Relaxed structures from a DFT study of CHCC adsorbed on Co/Si-terminated CoSi(100)

They can include metastable forms and reference structures, such as a clean host or a free molecule. Learned potentials proposed many of the starting structures, and made any amorphous part.

A slab (C3Co48HSi48), relaxed in rev-vdW-DF2 with the first 48 atoms held:
100
Lattice="12.4992 0 0 -3.1248 9.3744 0 0 0 22.5" pbc="T T F"
Co 0 2.219 6
Co 6.25 2.219 6
Co 3.125 5.344 6
Co 9.374 5.344 6
Co 0 8.469 6
Co 6.25 8.469 6
Si 0.983 0 6.055
Si 7.232 0 6.055
Si 4.107 3.125 6.055
Si 10.357 3.125 6.055
Si 0.983 6.25 6.055
Si 7.232 6.25 6.055
Si 4.687 0.58 6.874
Si 10.937 0.58 6.874
Co 2.468 1.562 6.929
Co 8.718 1.562 6.929
Si 1.562 3.704 6.874
Si 7.812 3.704 6.874
Co -0.657 4.687 6.929
Co 5.593 4.687 6.929
Si -1.562 6.829 6.874
Si 4.687 6.829 6.874
Co 2.468 7.812 6.929
Co 8.718 7.812 6.929
Co 4.687 2.468 8.21
Co 10.937 2.468 8.21
Co 1.562 5.593 8.21
Co 7.812 5.593 8.21
Co -1.562 8.718 8.21
Co 4.687 8.718 8.21
Si 0.58 1.562 8.264
Si 6.829 1.562 8.264
Si 3.704 4.687 8.264
Si 9.954 4.687 8.264
Si 0.58 7.812 8.264
Si 6.829 7.812 8.264
Co 5.344 0 9.139
Co 11.594 0 9.139
Si 3.125 0.983 9.084
Si 9.374 0.983 9.084
Co 2.219 3.125 9.139
Co 8.469 3.125 9.139
Si 0 4.107 9.084
Si 6.25 4.107 9.084
Co -0.906 6.25 9.139
Co 5.344 6.25 9.139
Si 3.125 7.232 9.084
Si 9.374 7.232 9.084
Co 0.021 2.215 10.422
Co 6.264 2.215 10.435
Co 3.124 5.338 10.428
Co 9.375 5.346 10.428
Co 0.026 8.459 10.411
Co 6.244 8.468 10.416
Si -2.125 9.353 10.439
Si 7.235 0.01 10.516
Si 4.11 3.132 10.491
Si 10.359 3.134 10.498
Si 0.983 6.246 10.494
Si 7.224 6.253 10.497
Si 4.699 0.577 11.302
Si 10.922 0.557 11.294
Co 2.522 1.545 11.266
Si 1.541 3.703 11.336
Si 7.812 3.71 11.294
Co -0.653 4.677 11.334
Co 5.59 4.665 11.313
Si -1.571 6.816 11.289
Si 4.682 6.822 11.306
Co 2.49 7.788 11.317
Co 8.71 7.807 11.327
Co 8.755 1.54 11.352
Si 0.694 1.439 12.617
Co 11.034 2.424 12.617
Co 4.7 2.496 12.631
Co 1.604 5.622 12.632
Co 7.844 5.634 12.618
Co -1.516 8.727 12.558
Co 4.738 8.749 12.654
Si 0.611 7.828 12.825
Si 6.841 7.792 12.837
Si 6.832 1.579 12.865
Si 3.689 4.636 12.866
Si 9.984 4.718 12.86
Co 8.447 3.123 13.378
Co 5.306 6.193 13.408
Co -0.974 6.331 13.442
Co 2.205 9.336 13.406
Co 8.511 9.32 13.436
Si 3.205 0.929 13.48
Co 2.097 3.017 13.488
Si 6.33 4.087 13.464
Si 3.212 7.197 13.477
Si 9.432 7.228 13.507
Si 9.299 0.976 13.628
Si 0.038 4.403 13.66
C 0.081 2.62 14.136
C 11.609 1.661 14.43
C 10.615 0.844 14.983
H 10.615 0.44 16.001

A slab (C3Co48HSi48), relaxed in rev-vdW-DF2 with the first 48 atoms held:
100
Lattice="12.4992 0 0 -3.1248 9.3744 0 0 0 22.5" pbc="T T F"
Co 0 2.219 6
Co 6.25 2.219 6
Co 3.125 5.344 6
Co 9.374 5.344 6
Co 0 8.469 6
Co 6.25 8.469 6
Si 0.983 0 6.055
Si 7.232 0 6.055
Si 4.107 3.125 6.055
Si 10.357 3.125 6.055
Si 0.983 6.25 6.055
Si 7.232 6.25 6.055
Si 4.687 0.58 6.874
Si 10.937 0.58 6.874
Co 2.468 1.562 6.929
Co 8.718 1.562 6.929
Si 1.562 3.704 6.874
Si 7.812 3.704 6.874
Co -0.657 4.687 6.929
Co 5.593 4.687 6.929
Si -1.562 6.829 6.874
Si 4.687 6.829 6.874
Co 2.468 7.812 6.929
Co 8.718 7.812 6.929
Co 4.687 2.468 8.21
Co 10.937 2.468 8.21
Co 1.562 5.593 8.21
Co 7.812 5.593 8.21
Co -1.562 8.718 8.21
Co 4.687 8.718 8.21
Si 0.58 1.562 8.264
Si 6.829 1.562 8.264
Si 3.704 4.687 8.264
Si 9.954 4.687 8.264
Si 0.58 7.812 8.264
Si 6.829 7.812 8.264
Co 5.344 0 9.139
Co 11.594 0 9.139
Si 3.125 0.983 9.084
Si 9.374 0.983 9.084
Co 2.219 3.125 9.139
Co 8.469 3.125 9.139
Si 0 4.107 9.084
Si 6.25 4.107 9.084
Co -0.906 6.25 9.139
Co 5.344 6.25 9.139
Si 3.125 7.232 9.084
Si 9.374 7.232 9.084
Co 0.013 2.224 10.411
Co 6.26 2.216 10.421
Co 3.146 5.339 10.425
Co 9.383 5.341 10.431
Co 0.003 8.471 10.44
Co 6.255 8.459 10.422
Si 4.107 3.12 10.502
Si 10.354 3.135 10.471
Si 0.99 6.25 10.489
Si 7.233 6.252 10.505
Si -2.141 9.373 10.504
Si 4.107 9.371 10.491
Si 4.704 0.576 11.297
Si 10.918 0.571 11.283
Co 8.724 1.54 11.298
Si 1.59 3.714 11.299
Si 7.814 3.7 11.304
Co -0.629 4.666 11.293
Co 5.616 4.663 11.319
Si -1.556 6.813 11.291
Si 4.698 6.818 11.304
Co 2.489 7.783 11.307
Co 2.482 1.541 11.366
Co 8.729 7.796 11.353
Co 4.726 2.488 12.625
Co 10.96 2.508 12.576
Co 1.623 5.598 12.61
Co 7.849 5.618 12.649
Co -1.529 8.704 12.648
Co 4.747 8.745 12.612
Si 0.566 1.711 12.703
Si 6.858 1.556 12.843
Si 10.007 4.632 12.831
Si 0.639 7.801 12.831
Si 6.868 7.832 12.839
Si 3.731 4.647 12.86
Co 11.627 0.105 13.42
Co 8.452 3.077 13.409
Co -0.877 6.185 13.384
Co 5.338 6.205 13.406
Co 2.246 9.318 13.405
Si 9.458 0.971 13.464
Co 2.129 3.08 13.538
Si 0.065 4.11 13.508
Si 6.331 4.063 13.476
Si 9.459 6.989 13.472
Si 3.231 7.184 13.462
Si 3.322 0.948 13.577
C 0.976 0.335 14.386
C -2.651 8.466 14.466
C 1.927 1.377 14.773
H 1.971 1.668 15.831

A slab (C3Co48HSi48), relaxed in rev-vdW-DF2 with the first 48 atoms held:
100
Lattice="12.4992 0 0 -3.1248 9.3744 0 0 0 22.5" pbc="T T F"
Co 0 2.219 6
Co 6.25 2.219 6
Co 3.125 5.344 6
Co 9.374 5.344 6
Co 0 8.469 6
Co 6.25 8.469 6
Si 0.983 0 6.055
Si 7.232 0 6.055
Si 4.107 3.125 6.055
Si 10.357 3.125 6.055
Si 0.983 6.25 6.055
Si 7.232 6.25 6.055
Si 4.687 0.58 6.874
Si 10.937 0.58 6.874
Co 2.468 1.562 6.929
Co 8.718 1.562 6.929
Si 1.562 3.704 6.874
Si 7.812 3.704 6.874
Co -0.657 4.687 6.929
Co 5.593 4.687 6.929
Si -1.562 6.829 6.874
Si 4.687 6.829 6.874
Co 2.468 7.812 6.929
Co 8.718 7.812 6.929
Co 4.687 2.468 8.21
Co 10.937 2.468 8.21
Co 1.562 5.593 8.21
Co 7.812 5.593 8.21
Co -1.562 8.718 8.21
Co 4.687 8.718 8.21
Si 0.58 1.562 8.264
Si 6.829 1.562 8.264
Si 3.704 4.687 8.264
Si 9.954 4.687 8.264
Si 0.58 7.812 8.264
Si 6.829 7.812 8.264
Co 5.344 0 9.139
Co 11.594 0 9.139
Si 3.125 0.983 9.084
Si 9.374 0.983 9.084
Co 2.219 3.125 9.139
Co 8.469 3.125 9.139
Si 0 4.107 9.084
Si 6.25 4.107 9.084
Co -0.906 6.25 9.139
Co 5.344 6.25 9.139
Si 3.125 7.232 9.084
Si 9.374 7.232 9.084
Co 0.012 2.218 10.421
Co 6.265 2.215 10.421
Co 3.133 5.338 10.418
Co 9.383 5.34 10.43
Co 0.02 8.483 10.426
Co 6.259 8.465 10.426
Si 0.993 0.004 10.486
Si 7.233 0.001 10.495
Si 4.103 3.113 10.492
Si 10.359 3.129 10.505
Si 0.98 6.246 10.488
Si 7.231 6.249 10.494
Si 4.711 0.571 11.295
Si 10.934 0.577 11.297
Co 8.744 1.54 11.31
Si 1.557 3.695 11.325
Si 7.818 3.695 11.303
Co -0.65 4.67 11.325
Co 5.606 4.651 11.305
Si -1.564 6.832 11.289
Si 4.693 6.819 11.296
Co 2.482 7.778 11.304
Co 8.728 7.797 11.303
Co 2.481 1.557 11.391
Co 4.719 2.471 12.61
Co 11.007 2.513 12.643
Co 1.578 5.593 12.594
Co 7.839 5.616 12.616
Co -1.514 8.735 12.6
Co 4.728 8.732 12.607
Si 0.579 1.536 12.729
Si 6.858 1.553 12.845
Si 3.723 4.68 12.771
Si 9.963 4.694 12.859
Si 0.622 7.784 12.873
Si 6.852 7.793 12.85
Co 8.461 3.074 13.407
Co -0.948 6.246 13.389
Co 5.321 6.184 13.404
Co 2.245 9.313 13.387
Co 8.449 9.333 13.403
Si 9.472 0.953 13.466
Co 2.241 3.155 13.543
Si 6.338 4.053 13.464
Si 3.204 7.178 13.459
Si 9.448 7.215 13.457
Si 3.269 0.834 13.571
Si -0.05 4.139 13.62
C 2.371 1.633 14.965
C 1.052 3.838 15.142
C 1.685 2.632 15.372
H 1.323 4.722 15.729

A slab (C3Co48HSi48), relaxed in rev-vdW-DF2 with the first 48 atoms held:
100
Lattice="12.4992 0 0 -3.1248 9.3744 0 0 0 22.5" pbc="T T F"
Co 0 2.219 6
Co 6.25 2.219 6
Co 3.125 5.344 6
Co 9.374 5.344 6
Co 0 8.469 6
Co 6.25 8.469 6
Si 0.983 0 6.055
Si 7.232 0 6.055
Si 4.107 3.125 6.055
Si 10.357 3.125 6.055
Si 0.983 6.25 6.055
Si 7.232 6.25 6.055
Si 4.687 0.58 6.874
Si 10.937 0.58 6.874
Co 2.468 1.562 6.929
Co 8.718 1.562 6.929
Si 1.562 3.704 6.874
Si 7.812 3.704 6.874
Co -0.657 4.687 6.929
Co 5.593 4.687 6.929
Si -1.562 6.829 6.874
Si 4.687 6.829 6.874
Co 2.468 7.812 6.929
Co 8.718 7.812 6.929
Co 4.687 2.468 8.21
Co 10.937 2.468 8.21
Co 1.562 5.593 8.21
Co 7.812 5.593 8.21
Co -1.562 8.718 8.21
Co 4.687 8.718 8.21
Si 0.58 1.562 8.264
Si 6.829 1.562 8.264
Si 3.704 4.687 8.264
Si 9.954 4.687 8.264
Si 0.58 7.812 8.264
Si 6.829 7.812 8.264
Co 5.344 0 9.139
Co 11.594 0 9.139
Si 3.125 0.983 9.084
Si 9.374 0.983 9.084
Co 2.219 3.125 9.139
Co 8.469 3.125 9.139
Si 0 4.107 9.084
Si 6.25 4.107 9.084
Co -0.906 6.25 9.139
Co 5.344 6.25 9.139
Si 3.125 7.232 9.084
Si 9.374 7.232 9.084
Co 0.013 2.212 10.422
Co 6.25 2.222 10.402
Co 9.389 5.326 10.428
Co 3.145 5.361 10.438
Co -0.002 8.455 10.413
Co 6.264 8.46 10.431
Si 4.099 3.143 10.469
Si 10.363 3.116 10.502
Si 7.236 6.239 10.498
Si 0.991 6.259 10.509
Si -2.145 9.367 10.491
Si 4.111 9.37 10.499
Si 4.646 0.558 11.297
Si 10.958 0.56 11.293
Co 2.468 1.546 11.296
Co 8.762 1.542 11.307
Si 1.564 3.708 11.302
Si 7.834 3.684 11.306
Co -0.634 4.653 11.319
Co 5.611 4.675 11.296
Si -1.55 6.8 11.303
Si 4.697 6.849 11.327
Co 8.743 7.762 11.307
Co 2.489 7.799 11.376
Si 6.751 1.634 12.646
Co 4.686 2.521 12.571
Co 10.997 2.471 12.633
Co 1.617 5.624 12.639
Co 7.863 5.555 12.62
Co -1.513 8.726 12.6
Co 4.755 8.806 12.64
Si 0.633 1.548 12.845
Si 3.744 4.686 12.849
Si 0.602 7.803 12.831
Si 6.9 7.776 12.841
Si 9.963 4.591 12.884
Co 2.211 3.092 13.408
Co -0.918 6.174 13.406
Co 5.376 6.202 13.4
Co 8.545 9.278 13.396
Co 5.276 0.075 13.462
Si 3.183 0.981 13.481
Co 8.345 2.926 13.504
Si 0.098 4.07 13.479
Si 6.289 4.069 13.482
Si 9.487 7.139 13.454
Si 9.701 0.905 13.607
Si 3.24 7.109 13.578
C 7.988 1.034 14.297
C 7.013 0.055 14.436
C 3.106 8.392 14.966
H 2.742 8.357 15.997

A slab (C3Co48HSi48), relaxed in rev-vdW-DF2 with the first 48 atoms held:
100
Lattice="12.4992 0 0 -3.1248 9.3744 0 0 0 22.5" pbc="T T F"
Co 0 2.219 6
Co 6.25 2.219 6
Co 3.125 5.344 6
Co 9.374 5.344 6
Co 0 8.469 6
Co 6.25 8.469 6
Si 0.983 0 6.055
Si 7.232 0 6.055
Si 4.107 3.125 6.055
Si 10.357 3.125 6.055
Si 0.983 6.25 6.055
Si 7.232 6.25 6.055
Si 4.687 0.58 6.874
Si 10.937 0.58 6.874
Co 2.468 1.562 6.929
Co 8.718 1.562 6.929
Si 1.562 3.704 6.874
Si 7.812 3.704 6.874
Co -0.657 4.687 6.929
Co 5.593 4.687 6.929
Si -1.562 6.829 6.874
Si 4.687 6.829 6.874
Co 2.468 7.812 6.929
Co 8.718 7.812 6.929
Co 4.687 2.468 8.21
Co 10.937 2.468 8.21
Co 1.562 5.593 8.21
Co 7.812 5.593 8.21
Co -1.562 8.718 8.21
Co 4.687 8.718 8.21
Si 0.58 1.562 8.264
Si 6.829 1.562 8.264
Si 3.704 4.687 8.264
Si 9.954 4.687 8.264
Si 0.58 7.812 8.264
Si 6.829 7.812 8.264
Co 5.344 0 9.139
Co 11.594 0 9.139
Si 3.125 0.983 9.084
Si 9.374 0.983 9.084
Co 2.219 3.125 9.139
Co 8.469 3.125 9.139
Si 0 4.107 9.084
Si 6.25 4.107 9.084
Co -0.906 6.25 9.139
Co 5.344 6.25 9.139
Si 3.125 7.232 9.084
Si 9.374 7.232 9.084
Co 0.006 2.219 10.427
Co 6.259 2.219 10.436
Co 3.121 5.338 10.417
Co 9.4 5.328 10.414
Co 0.011 8.466 10.432
Co 6.263 8.47 10.432
Si 0.986 0.013 10.483
Si 7.228 0.004 10.511
Si 4.103 3.133 10.499
Si 10.359 3.118 10.495
Si 7.247 6.235 10.454
Si 0.981 6.252 10.509
Si 4.68 0.599 11.285
Si 10.939 0.568 11.348
Co 2.472 1.551 11.306
Si 1.565 3.703 11.306
Si 7.818 3.685 11.294
Co -0.63 4.67 11.315
Co 5.594 4.684 11.32
Si -1.556 6.823 11.302
Si 4.665 6.802 11.274
Co 2.476 7.797 11.33
Co 8.775 7.791 11.258
Co 8.737 1.513 11.388
Co 4.728 2.528 12.625
Co 10.991 2.502 12.621
Co 7.871 5.603 12.564
Si 6.962 7.748 12.649
Co 4.68 8.608 12.637
Co -1.558 8.757 12.616
Co 1.608 5.618 12.667
Si 6.853 1.583 12.849
Si 9.993 4.695 12.844
Si 0.553 7.847 12.838
Si 0.585 1.531 12.852
Si 3.75 4.699 12.876
Co 5.283 0.018 13.37
Co 2.192 3.089 13.409
Co 8.428 3.161 13.425
Co -0.919 6.215 13.411
Co 5.455 6.25 13.409
Si 3.191 0.981 13.461
Si 0.077 4.071 13.478
Si 6.326 4.109 13.485
Si 9.465 7.182 13.486
Co 8.406 9.254 13.502
Si 2.931 7.22 13.56
Si 9.467 1.199 13.65
C 5.664 8.136 14.362
C 4.451 7.566 14.504
C 6.731 9.072 14.723
H 7.073 9.105 15.768
